Relaxed structures from a DFT study of Si in place of Hf paired with a vacancy of O at the 180° domain wall on (010) in polar orthorhombic (Pca21) HfO2

They can include metastable forms and reference structures, such as a clean host or a free molecule. Learned potentials proposed many of the starting structures, and made any amorphous part.

The defect with the wall at one place (Hf55O111Si), relaxed in r2SCAN+rVV10:
167
Lattice="5.0433 5.2312 0 -5.0433 5.2312 0 0.0001 0.0002 35.0619" pbc="T T T"
O -1.267 1.381 0.234
O -3.789 6.494 0.233
O 1.254 6.492 0.237
O -1.268 6.613 0.236
Hf 0.029 2.808 1.16
Hf -2.493 5.065 1.159
Hf 2.551 5.065 1.16
Hf 0.029 8.04 1.16
O -3.143 3.294 2.116
O 1.901 3.294 2.117
O -0.622 4.578 2.117
O -0.621 9.81 2.117
O -0.617 1.962 2.892
O -3.139 5.91 2.891
O 1.905 5.909 2.893
O -0.616 7.194 2.892
Hf 0.035 0.189 3.846
Hf 0.035 5.42 3.846
Hf -2.486 7.682 3.845
Hf 2.557 7.682 3.845
O -1.232 3.866 4.793
O -3.754 4.003 4.793
O 1.289 4.003 4.793
O -1.232 9.098 4.793
O 1.29 1.389 5.222
O -1.232 6.48 5.222
O 3.812 6.481 5.222
O 1.29 6.62 5.223
Hf 0.027 2.801 6.167
Hf -2.494 5.067 6.166
Hf 2.549 5.067 6.166
Hf 0.027 8.033 6.167
O -3.155 3.295 7.124
O 1.889 3.295 7.123
O -0.633 4.573 7.124
O -0.633 9.804 7.124
O -0.646 1.962 7.898
O -3.168 5.905 7.898
O 1.875 5.905 7.898
O -0.646 7.193 7.898
Hf -0.003 0.19 8.853
Hf -0.003 5.421 8.853
Hf -2.525 7.675 8.852
Hf 2.518 7.675 8.852
O 1.216 3.871 9.777
O -1.306 3.993 9.778
O 3.738 3.992 9.778
O 1.215 9.103 9.778
O 1.245 1.377 10.234
O -1.277 6.487 10.232
O 3.766 6.487 10.233
O 1.245 6.608 10.233
Hf -0.058 2.803 11.155
Hf -2.58 5.059 11.155
Hf 2.464 5.058 11.154
Hf -0.058 8.036 11.154
O -1.933 3.29 12.116
O 3.111 3.291 12.117
O 0.589 4.572 12.114
O 0.59 9.802 12.119
O 0.568 1.955 12.887
O -1.95 5.91 12.881
O 3.092 5.908 12.886
O 0.574 7.182 12.883
Hf -0.097 0.178 13.843
Hf -0.094 5.412 13.836
Hf -2.619 7.684 13.841
Hf 2.426 7.678 13.838
O 1.166 3.857 14.804
O -1.36 4.008 14.795
O 3.688 4.011 14.805
O 1.162 9.076 14.806
O 1.165 1.226 15.211
O 1.161 6.464 15.215
O -1.355 6.628 15.201
O 3.682 6.626 15.218
Hf -0.104 2.795 16.172
Hf -2.608 5.058 16.155
Hf 2.421 5.071 16.177
Hf -0.093 8.005 16.174
O -1.921 3.324 17.188
O 3.14 3.336 17.16
O 0.611 4.547 17.17
O 0.645 9.747 17.184
O 0.561 1.932 17.841
O -1.902 5.951 17.821
O 3.095 5.955 17.888
O 0.586 7.187 17.893
Hf 4.882 5.351 18.803
Hf -2.635 7.652 18.828
Hf -0.161 5.378 18.853
Hf 2.382 7.702 18.9
O 3.663 4.003 19.822
O 1.166 3.784 19.878
O -1.397 4.039 19.876
O -3.877 6.287 20.005
O 1.145 8.958 20.074
O 1.13 6.331 20.174
O -1.385 6.687 20.203
O 3.642 6.614 20.305
Hf 2.434 5.014 21.149
Hf -0.097 2.745 21.203
Hf -0.07 7.877 21.332
Hf -2.735 5.181 21.354
O 1.257 1.712 22.305
O -1.693 3.39 22.331
O 3.349 3.482 22.282
O 0.853 4.321 22.32
O 0.731 9.657 22.585
O -1.429 6.083 22.702
O 1.128 6.908 22.72
Si 4.846 5.349 23.722
Hf -2.584 7.616 23.754
Hf 0.048 5.316 23.859
Hf 2.602 7.653 23.958
O -3.973 6.098 24.732
O 4.021 4.227 24.79
O 1.347 3.655 24.921
O -1.215 4.097 24.898
O 1.45 8.76 25.115
O 1.203 6.287 25.205
O -1.4 6.697 25.202
O -1.371 1.51 25.448
Hf -2.645 5.083 26.171
Hf 2.593 5.082 26.226
Hf -0.028 7.963 26.224
Hf -0.062 2.854 26.287
O -4.378 4.546 27.213
O 0.759 4.55 27.237
O -1.789 8.588 27.187
O -1.766 3.438 27.308
O 0.794 1.86 27.799
O -1.784 5.979 27.856
O 0.735 7.164 27.904
O 3.223 5.957 27.952
Hf -0.01 0.171 28.905
Hf -0.016 5.409 28.88
Hf -2.509 7.689 28.875
Hf 2.516 7.702 28.918
O 1.245 3.838 29.853
O -1.272 4.041 29.895
O 3.77 4.019 29.859
O 1.244 9.086 29.869
O -3.797 6.482 30.238
O -1.27 1.409 30.285
O 1.237 6.471 30.275
O -1.283 6.642 30.261
Hf -0.018 2.813 31.232
Hf -2.548 5.082 31.233
Hf 2.497 5.07 31.225
Hf -0.025 8.031 31.233
O -1.886 3.306 32.198
O 3.159 3.299 32.189
O -4.411 4.582 32.186
O 0.646 4.579 32.194
O 0.651 1.958 32.953
O -1.871 5.919 32.956
O 3.162 5.914 32.956
O 0.641 7.196 32.963
Hf -0.014 0.194 33.914
Hf -0.009 5.425 33.918
Hf -2.532 7.683 33.916
Hf 2.51 7.683 33.914
O -1.237 3.88 34.845
O -3.76 3.997 34.843
O 1.285 3.995 34.845
O -1.237 9.111 34.844

The defect with the wall at one place (Hf55O111Si), relaxed in r2SCAN+rVV10:
167
Lattice="5.0433 5.2312 0 -5.0433 5.2312 0 0.0001 0.0002 35.0619" pbc="T T T"
O -1.198 1.379 0.237
O -3.721 6.49 0.238
O 1.323 6.49 0.239
O -1.198 6.61 0.238
Hf 0.104 2.808 1.163
Hf -2.418 5.064 1.165
Hf 2.625 5.064 1.165
Hf 0.103 8.039 1.164
O -3.069 3.299 2.136
O 1.975 3.298 2.133
O -0.545 4.576 2.132
O -0.547 9.806 2.135
O -0.529 1.958 2.899
O -3.048 5.918 2.9
O 1.994 5.916 2.9
O -0.528 7.19 2.901
Hf 0.142 0.19 3.855
Hf 0.141 5.418 3.856
Hf -2.379 7.69 3.856
Hf 2.665 7.689 3.857
O -1.119 3.86 4.822
O -3.641 4.02 4.829
O 1.404 4.017 4.823
O -1.116 9.095 4.831
O -1.114 1.24 5.239
O -1.114 6.479 5.237
O -3.637 6.637 5.233
O 1.405 6.637 5.235
Hf 0.147 2.802 6.198
Hf -2.374 5.082 6.195
Hf 2.663 5.074 6.194
Hf 0.148 8.035 6.189
O -3.068 3.332 7.187
O 1.981 3.321 7.188
O -0.536 4.568 7.167
O -0.564 9.776 7.216
O -0.538 1.943 7.904
O 1.988 5.945 7.896
O -3.052 5.951 7.903
O -0.518 7.188 7.91
Hf 0.174 0.188 8.885
Hf -2.371 2.46 8.878
Hf 0.163 5.414 8.876
Hf -2.322 7.712 8.893
O -1.096 3.85 9.82
O 1.445 4.045 9.847
O -3.615 4.042 9.865
O -1.072 9.073 9.988
O -1.09 6.435 10.236
O -3.596 6.666 10.242
O -1.084 1.228 10.258
O 1.431 6.632 10.264
Hf 0.172 2.811 11.165
Hf -2.37 5.081 11.213
Hf 2.686 5.108 11.26
Hf 0.198 8.004 11.315
O -3 3.247 12.162
O 1.933 3.41 12.21
O -0.605 4.486 12.201
O -0.509 9.815 12.475
O -0.73 7.108 12.843
O -0.389 1.84 12.882
O -3.247 5.844 12.902
Si 0.257 0.28 13.73
Hf 2.777 7.493 13.747
Hf 0.121 5.416 13.823
Hf -2.485 7.657 13.874
O -4.031 4.261 14.748
O 1.267 4.068 14.827
O 3.974 6.031 14.848
O -1.325 3.657 14.892
O 1.442 6.689 15.095
O -1.407 8.746 15.094
O 1.297 1.451 15.181
O -1.153 6.281 15.189
Hf -2.564 5.052 16.113
Hf 0.078 2.823 16.221
Hf 2.667 5.026 16.154
Hf 0.074 7.961 16.166
O -3.203 3.332 17.122
O 1.789 3.361 17.228
O -0.722 4.509 17.191
O -0.661 9.717 17.216
O -0.758 1.835 17.754
O -3.215 5.953 17.833
O 1.81 5.952 17.807
O -0.685 7.136 17.86
Hf 0.047 5.382 18.826
Hf 2.551 7.669 18.821
Hf 0.055 0.152 18.854
Hf -2.464 7.671 18.857
O -1.205 3.808 19.817
O -3.724 4.002 19.809
O 1.318 4.015 19.838
O -1.205 9.055 19.841
O 1.323 1.387 20.224
O -1.197 6.44 20.226
O 3.843 6.455 20.194
O 1.327 6.621 20.216
Hf 0.065 2.788 21.186
Hf -2.453 5.046 21.186
Hf 2.589 5.059 21.187
Hf 0.068 8.007 21.189
O -3.123 3.283 22.155
O 1.921 3.289 22.162
O -0.604 4.554 22.158
O -0.592 9.791 22.153
O -0.609 1.939 22.914
O -3.123 5.899 22.916
O 1.914 5.901 22.919
O -0.604 7.174 22.921
Hf 0.058 0.176 23.876
Hf 0.055 5.407 23.879
Hf -2.466 7.667 23.878
Hf 2.577 7.666 23.879
O 1.285 3.867 24.821
O -1.237 3.979 24.819
O 3.806 3.98 24.817
O 1.285 9.097 24.819
O 1.314 1.367 25.264
O -1.206 6.479 25.268
O 3.836 6.48 25.265
O 1.314 6.598 25.266
Hf 0.019 2.795 26.195
Hf -2.503 5.053 26.196
Hf 2.541 5.053 26.196
Hf 0.019 8.026 26.195
O -1.847 3.287 27.162
O -4.37 4.565 27.161
O 0.674 4.564 27.162
O -1.847 8.518 27.161
O 0.67 1.951 27.932
O -1.854 5.902 27.933
O 3.19 5.902 27.932
O 0.669 7.183 27.932
Hf 0.012 0.18 28.888
Hf 0.012 5.411 28.888
Hf -2.51 7.675 28.889
Hf 2.533 7.675 28.889
O 1.28 3.858 29.848
O -1.242 3.999 29.848
O 3.802 3.999 29.848
O 1.28 9.089 29.848
O -1.244 1.386 30.271
O -3.766 6.472 30.271
O 1.277 6.472 30.271
O -1.244 6.617 30.271
Hf 0.02 2.796 31.22
Hf -2.501 5.064 31.221
Hf 2.542 5.064 31.221
Hf 0.02 8.027 31.22
O -1.835 3.295 32.186
O -4.357 4.567 32.186
O 0.686 4.567 32.186
O -1.835 8.526 32.187
O 0.698 1.958 32.957
O -1.824 5.906 32.957
O 3.219 5.905 32.957
O 0.698 7.189 32.957
Hf 0.051 0.19 33.913
Hf 0.051 5.421 33.913
Hf -2.471 7.676 33.914
Hf 2.572 7.676 33.914
O 1.352 3.993 34.849
O -1.171 3.875 34.85
O -3.692 3.993 34.85
O -1.17 9.107 34.851

The defect with the wall at one place (Hf55O111Si), relaxed in r2SCAN+rVV10:
167
Lattice="5.0433 5.2312 0 -5.0433 5.2312 0 0.0001 0.0002 35.0619" pbc="T T T"
O -1.282 1.375 0.231
O -3.804 6.486 0.231
O 1.239 6.486 0.231
O -1.282 6.607 0.231
Hf 0.016 2.803 1.153
Hf -2.505 5.06 1.153
Hf 2.538 5.06 1.153
Hf 0.016 8.034 1.153
O -3.157 3.291 2.119
O 1.887 3.291 2.119
O -0.635 4.572 2.119
O 4.409 4.572 2.119
O -0.625 1.958 2.892
O -3.146 5.906 2.892
O 1.897 5.907 2.892
O -0.625 7.189 2.892
Hf 0.032 0.185 3.842
Hf 0.032 5.416 3.843
Hf -2.49 7.68 3.843
Hf 2.554 7.68 3.843
O -1.235 3.863 4.8
O -3.756 4.003 4.8
O 1.287 4.002 4.8
O -1.235 9.094 4.8
O 1.29 1.388 5.226
O -1.231 6.477 5.226
O 3.812 6.477 5.226
O 1.29 6.62 5.226
Hf 0.028 2.8 6.169
Hf -2.494 5.067 6.17
Hf 2.55 5.066 6.169
Hf 0.028 8.031 6.17
O -3.155 3.297 7.136
O 1.888 3.296 7.135
O -0.633 4.571 7.135
O -0.633 9.803 7.135
O -0.641 1.962 7.907
O -3.163 5.907 7.908
O 1.882 5.907 7.907
O -0.641 7.192 7.906
Hf 0.006 0.193 8.859
Hf 0.008 5.421 8.858
Hf -2.516 7.677 8.861
Hf 2.529 7.678 8.859
O 1.23 3.875 9.796
O -1.293 3.992 9.794
O 3.751 3.995 9.797
O 1.227 9.108 9.798
O -1.261 6.491 10.242
O 3.779 6.49 10.247
O 1.258 6.611 10.245
O 1.258 1.377 10.251
Hf -0.045 2.805 11.175
Hf -2.559 5.059 11.165
Hf 2.477 5.065 11.171
Hf -0.042 8.035 11.163
O -1.915 3.296 12.146
O 3.141 3.307 12.14
O 0.611 4.578 12.133
O 0.632 9.79 12.162
O 0.584 1.96 12.906
O -1.92 5.925 12.883
O 3.118 5.925 12.907
O 0.593 7.197 12.902
Hf -0.085 0.172 13.852
Hf -0.083 5.418 13.854
Hf -2.585 7.675 13.851
Hf 2.423 7.682 13.869
O 1.203 3.856 14.819
O -1.363 4.033 14.82
O 3.705 4.022 14.829
O 1.157 9.043 14.941
O -3.848 6.42 15.188
O 1.19 6.422 15.207
O -1.327 6.651 15.22
O 3.696 6.621 15.264
Hf -0.065 2.796 16.151
Hf -2.617 5.062 16.229
Hf 2.476 5.06 16.181
Hf -0.074 7.989 16.277
O -1.822 3.311 17.2
O 3.181 3.346 17.189
O 0.745 4.48 17.205
O 0.636 9.763 17.433
O 0.685 1.858 17.726
O -1.708 5.965 17.765
O 0.861 7.055 17.803
Si 4.818 5.449 18.645
Hf -0.022 5.359 18.845
Hf -2.671 7.572 18.773
Hf 2.554 7.637 18.909
O 4.015 4.225 19.732
O -1.242 4.059 19.83
O -3.991 6.066 19.814
O 1.318 3.696 19.877
O 1.429 8.761 20.065
O 1.19 6.287 20.183
O -1.411 6.678 20.182
O -1.367 1.494 20.347
Hf -2.656 5.051 21.145
Hf -0.067 2.83 21.238
Hf 2.591 5.066 21.159
Hf -0.04 7.969 21.176
O -1.811 8.572 22.14
O 0.743 4.528 22.196
O 0.666 9.742 22.201
O -1.772 3.4 22.256
O 0.775 1.85 22.77
O -1.807 5.954 22.834
O 3.223 5.946 22.89
O 0.714 7.148 22.866
Hf -0.028 5.393 23.835
Hf -2.523 7.676 23.835
Hf -0.023 0.16 23.869
Hf 2.498 7.683 23.873
O 1.236 3.819 24.827
O 3.759 4.011 24.828
O 1.236 9.066 24.848
O -1.283 4.027 24.862
O -1.286 1.403 25.242
O 1.227 6.447 25.233
O -3.809 6.461 25.205
O -1.294 6.636 25.226
Hf -0.024 2.796 26.198
Hf -2.551 5.072 26.2
Hf 2.491 5.061 26.193
Hf -0.03 8.013 26.2
O -1.859 3.314 27.194
O 3.184 3.308 27.184
O 0.668 4.547 27.188
O -4.387 4.551 27.182
O 0.666 1.929 27.904
O -1.857 5.927 27.908
O 3.178 5.923 27.906
O 0.659 7.165 27.912
Hf -0.033 0.176 28.882
Hf -0.029 5.407 28.886
Hf -2.552 7.682 28.885
Hf 2.491 7.681 28.884
O 1.229 9.082 29.849
O 1.229 3.85 29.851
O -1.292 4.009 29.853
O 3.75 4.007 29.85
O -1.298 1.389 30.263
O -3.82 6.469 30.263
O 1.223 6.468 30.267
O -1.298 6.621 30.265
Hf -0.039 2.795 31.216
Hf -2.561 5.064 31.216
Hf 2.483 5.063 31.216
Hf -0.038 8.027 31.215
O -1.901 3.292 32.183
O 3.144 3.292 32.183
O 0.622 4.567 32.183
O 0.621 9.799 32.182
O 0.626 1.955 32.952
O -1.896 5.905 32.952
O 3.148 5.905 32.952
O 0.626 7.187 32.952
Hf -0.027 0.186 33.905
Hf -0.027 5.418 33.904
Hf -2.548 7.674 33.905
Hf 2.495 7.675 33.905
O -1.253 3.873 34.842
O -3.774 3.989 34.841
O 1.269 3.988 34.841
O -1.253 9.105 34.842

The defect with the wall at one place (Hf55O111Si), relaxed in r2SCAN+rVV10:
167
Lattice="5.0433 5.2312 0 -5.0433 5.2312 0 0.0001 0.0002 35.0619" pbc="T T T"
O -1.281 1.373 0.23
O -3.802 6.484 0.231
O 1.241 6.484 0.231
O -1.281 6.604 0.23
Hf 0.017 2.8 1.154
Hf -2.504 5.058 1.154
Hf 2.539 5.058 1.154
Hf 0.017 8.031 1.154
O -3.158 3.291 2.123
O 1.885 3.291 2.123
O -0.636 4.568 2.123
O -0.636 9.799 2.123
O -0.625 1.954 2.892
O -3.146 5.906 2.892
O 1.897 5.906 2.892
O -0.625 7.185 2.892
Hf 0.036 0.182 3.844
Hf 0.036 5.413 3.844
Hf -2.486 7.679 3.844
Hf 2.557 7.679 3.845
O -1.231 3.856 4.811
O -3.752 4.005 4.81
O 1.291 4.005 4.81
O -1.231 9.087 4.81
O 1.294 1.393 5.226
O -1.227 6.468 5.226
O 3.816 6.469 5.226
O 1.294 6.625 5.226
Hf 0.029 2.794 6.176
Hf -2.493 5.068 6.177
Hf 2.551 5.068 6.177
Hf 0.029 8.026 6.177
O -3.18 3.311 7.164
O 1.864 3.31 7.162
O -0.658 4.552 7.165
O 4.388 4.554 7.163
O -0.655 1.94 7.895
O -3.177 5.923 7.895
O 1.867 5.922 7.896
O -0.656 7.172 7.893
Hf 0.027 0.183 8.867
Hf 0.026 5.412 8.866
Hf -2.497 7.684 8.866
Hf 2.55 7.684 8.866
O -1.238 3.853 9.835
O -3.756 4.011 9.838
O 1.281 4.009 9.832
O -1.238 9.089 9.827
O 1.289 1.394 10.248
O -1.233 6.473 10.245
O 1.289 6.63 10.246
O 3.811 6.474 10.251
Hf 0.026 2.799 11.207
Hf -2.493 5.071 11.201
Hf 2.545 5.069 11.196
Hf 0.024 8.035 11.192
O -3.183 3.314 12.195
O 1.884 3.297 12.164
O -0.635 4.572 12.161
O 4.399 4.574 12.164
O -3.173 5.907 12.933
O 1.874 5.921 12.922
O -0.651 7.194 12.923
O -0.659 1.963 12.951
Hf 0.001 0.19 13.885
Hf 0.006 5.437 13.886
Hf -2.506 7.68 13.889
Hf 2.506 7.678 13.902
O 1.241 3.895 14.815
O -1.311 4.01 14.806
O 3.747 4.003 14.828
O 1.196 9.109 14.914
O 1.257 1.375 15.256
O -1.26 6.498 15.266
O 3.775 6.484 15.296
O 1.256 6.6 15.265
Hf -0.049 2.816 16.155
Hf -2.575 5.066 16.205
Hf 2.506 5.052 16.2
Hf -0.042 8.032 16.277
O -1.883 3.285 17.145
O 3.131 3.295 17.154
O 0.71 4.51 17.186
O 0.587 9.814 17.395
O 0.529 1.881 17.835
O -1.787 5.918 17.818
O 0.759 7.108 17.866
Si -0.245 0.276 18.642
Hf -2.69 7.553 18.784
Hf -0.031 5.375 18.857
Hf 2.539 7.64 18.889
O 4.018 4.233 19.723
O -1.24 4.051 19.819
O -3.978 6.071 19.841
O 1.32 3.707 19.869
O 1.432 8.769 20.054
O 1.196 6.294 20.197
O -1.408 6.684 20.186
O -1.343 1.48 20.29
Hf -2.646 5.045 21.143
Hf 2.598 5.062 21.144
Hf -0.06 2.821 21.226
Hf -0.032 7.977 21.167
O -1.81 8.57 22.133
O -1.768 3.382 22.238
O 0.743 4.52 22.188
O 0.676 9.736 22.202
O 0.778 1.849 22.767
O -1.807 5.944 22.835
O 3.234 5.949 22.87
O 0.712 7.146 22.863
Hf -0.022 5.389 23.827
Hf -2.518 7.672 23.828
Hf -0.018 0.159 23.863
Hf 2.499 7.679 23.864
O 1.241 3.815 24.823
O 3.762 4.008 24.821
O 1.241 9.062 24.844
O -1.279 4.022 24.853
O -1.284 1.399 25.232
O 1.231 6.443 25.227
O -3.806 6.458 25.201
O -1.29 6.633 25.223
Hf -0.021 2.792 26.192
Hf -2.546 5.069 26.194
Hf 2.494 5.057 26.188
Hf -0.026 8.01 26.194
O -1.855 3.311 27.189
O -4.383 4.548 27.178
O 0.671 4.543 27.183
O -1.855 8.536 27.18
O 0.668 1.926 27.9
O -1.855 5.923 27.904
O 3.181 5.92 27.901
O 0.662 7.161 27.907
Hf -0.03 0.173 28.877
Hf -0.027 5.403 28.881
Hf -2.55 7.678 28.88
Hf 2.493 7.678 28.879
O 1.231 3.846 29.848
O 3.752 4.005 29.847
O 1.231 9.079 29.847
O -1.29 4.006 29.85
O -1.296 1.387 30.26
O -3.818 6.465 30.26
O 1.225 6.464 30.263
O -1.296 6.618 30.262
Hf -0.037 2.792 31.213
Hf -2.559 5.061 31.213
Hf 2.485 5.06 31.214
Hf -0.036 8.024 31.213
O -1.898 3.289 32.182
O 3.147 3.29 32.181
O 0.625 4.564 32.182
O 0.624 9.796 32.181
O 3.15 5.903 32.95
O 0.629 1.952 32.95
O -1.893 5.902 32.95
O 0.629 7.183 32.95
Hf -0.025 0.184 33.903
Hf -0.025 5.415 33.903
Hf -2.546 7.672 33.904
Hf 2.497 7.672 33.904
O -1.251 3.871 34.843
O -3.773 3.986 34.842
O 1.271 3.986 34.842
O -1.251 9.102 34.842

The defect with the wall at one place (Hf55O111Si), relaxed in r2SCAN+rVV10:
167
Lattice="5.0433 5.2312 0 -5.0433 5.2312 0 0.0001 0.0002 35.0619" pbc="T T T"
O -1.234 1.371 0.224
O -3.755 6.481 0.223
O 1.288 6.481 0.223
O -1.234 6.602 0.224
Hf 0.071 2.797 1.149
Hf -2.451 5.052 1.148
Hf 2.593 5.052 1.148
Hf 0.071 8.028 1.149
O -3.097 3.284 2.119
O 1.946 3.284 2.119
O -0.576 4.562 2.119
O -0.577 9.794 2.119
O -0.552 1.942 2.885
O -3.075 5.902 2.885
O 1.968 5.902 2.885
O -0.552 7.173 2.885
Hf 0.12 0.17 3.841
Hf 0.12 5.402 3.841
Hf -2.402 7.672 3.84
Hf 2.641 7.672 3.84
O -1.137 3.842 4.809
O -3.659 3.998 4.811
O 1.384 3.998 4.809
O -1.137 9.073 4.81
O -1.134 1.226 5.222
O -1.134 6.457 5.222
O -3.655 6.614 5.222
O 1.388 6.614 5.222
Hf 0.13 2.783 6.178
Hf -2.39 5.054 6.177
Hf 2.652 5.054 6.178
Hf 0.131 8.014 6.178
O -3.072 3.297 7.169
O 1.972 3.296 7.167
O -0.55 4.54 7.166
O -0.552 9.769 7.169
O -0.536 1.921 7.892
O -3.057 5.914 7.892
O 1.986 5.912 7.893
O -0.534 7.152 7.894
Hf -4.882 5.393 8.867
Hf 0.16 5.391 8.869
Hf -2.361 7.67 8.867
Hf 2.682 7.671 8.869
O -1.093 3.829 9.84
O -3.617 4.003 9.845
O 1.429 3.997 9.843
O -1.092 9.061 9.851
O -1.089 1.211 10.247
O -1.089 6.449 10.247
O -3.611 6.615 10.245
O 1.432 6.61 10.246
Hf 0.174 2.775 11.211
Hf 2.695 5.043 11.205
Hf -2.347 5.056 11.213
Hf 0.177 8.005 11.209
O -3.021 3.289 12.185
O 2.009 3.292 12.209
O -0.505 4.539 12.184
O -0.528 9.748 12.229
O -0.507 1.904 12.914
O -3.017 5.919 12.925
O 2.024 5.907 12.916
O -0.482 7.159 12.93
Hf -2.333 2.42 13.883
Hf -4.846 5.391 13.906
Hf 0.21 5.373 13.889
Hf -2.298 7.689 13.918
O -1.043 3.801 14.828
O -3.58 3.979 14.825
O 1.472 4.002 14.879
O -1.045 9.057 15
O -1.049 1.208 15.29
O -1.04 6.418 15.25
O -3.569 6.618 15.264
O 1.476 6.579 15.29
Hf -2.299 5.014 16.139
Hf 0.197 2.759 16.249
Hf 2.711 5.101 16.284
Hf 0.249 7.977 16.316
O -2.885 3.209 17.109
O 2.033 3.351 17.193
O -0.491 4.494 17.172
O -0.288 9.814 17.368
O -3.038 5.855 17.862
O -0.642 7.155 17.921
O -0.377 1.731 18.016
Si -4.517 5.465 18.584
Hf -0.027 5.425 18.91
Hf 2.606 7.581 18.9
Hf -2.489 7.733 18.935
O 1.137 9.248 19.574
O 1.179 3.849 19.803
O -1.336 3.995 19.78
O 3.667 3.955 19.853
O 1.121 1.238 20.023
O 1.202 6.661 20.136
O -1.328 6.506 20.285
O 3.654 6.572 20.381
Hf -0.101 2.757 21.142
Hf -0.073 8.122 21.104
Hf -2.603 5.064 21.166
Hf 2.469 5.067 21.164
O -1.947 3.326 22.127
O 0.576 4.573 22.105
O 0.612 9.805 22.106
O 3.153 3.326 22.175
O 0.625 1.93 22.833
O 0.589 7.189 22.846
O -1.948 5.915 22.891
O 3.103 5.904 22.926
Hf -0.075 5.427 23.816
Hf 2.43 7.681 23.841
Hf -0.081 0.184 23.852
Hf -2.587 7.688 23.855
O 1.191 3.858 24.801
O -1.329 4.015 24.804
O 3.72 4.017 24.831
O 1.186 9.094 24.805
O 1.183 1.24 25.215
O -1.327 1.406 25.225
O 1.186 6.476 25.215
O -1.332 6.636 25.224
Hf -0.063 2.804 26.177
Hf -2.58 5.074 26.174
Hf 2.456 5.079 26.18
Hf -0.062 8.03 26.186
O -1.892 3.318 27.162
O 3.15 3.318 27.169
O 0.63 4.558 27.163
O 0.636 9.786 27.165
O 0.636 1.945 27.893
O -1.882 5.926 27.892
O 3.159 5.927 27.894
O 0.639 7.175 27.897
Hf -0.04 0.184 28.869
Hf -0.041 5.415 28.872
Hf -2.563 7.684 28.87
Hf 2.482 7.685 28.87
O 1.227 3.856 29.836
O -1.294 4.01 29.836
O 3.75 4.01 29.837
O 1.227 9.087 29.837
O -1.298 1.395 30.25
O -3.82 6.469 30.25
O -1.298 6.625 30.25
O 1.224 6.47 30.251
Hf -0.03 2.795 31.207
Hf -2.552 5.066 31.206
Hf 2.492 5.067 31.206
Hf -0.03 8.027 31.207
O -1.88 3.296 32.173
O 3.163 3.295 32.173
O 0.643 4.564 32.174
O 0.643 9.795 32.174
O 0.659 1.954 32.94
O -1.862 5.903 32.94
O 3.181 5.903 32.94
O 0.659 7.185 32.941
Hf 0.013 0.185 33.9
Hf 0.013 5.416 33.9
Hf -2.509 7.67 33.899
Hf 2.534 7.67 33.898
O -1.205 3.867 34.835
O -3.727 3.985 34.836
O 1.316 3.985 34.836
O -1.205 9.098 34.835
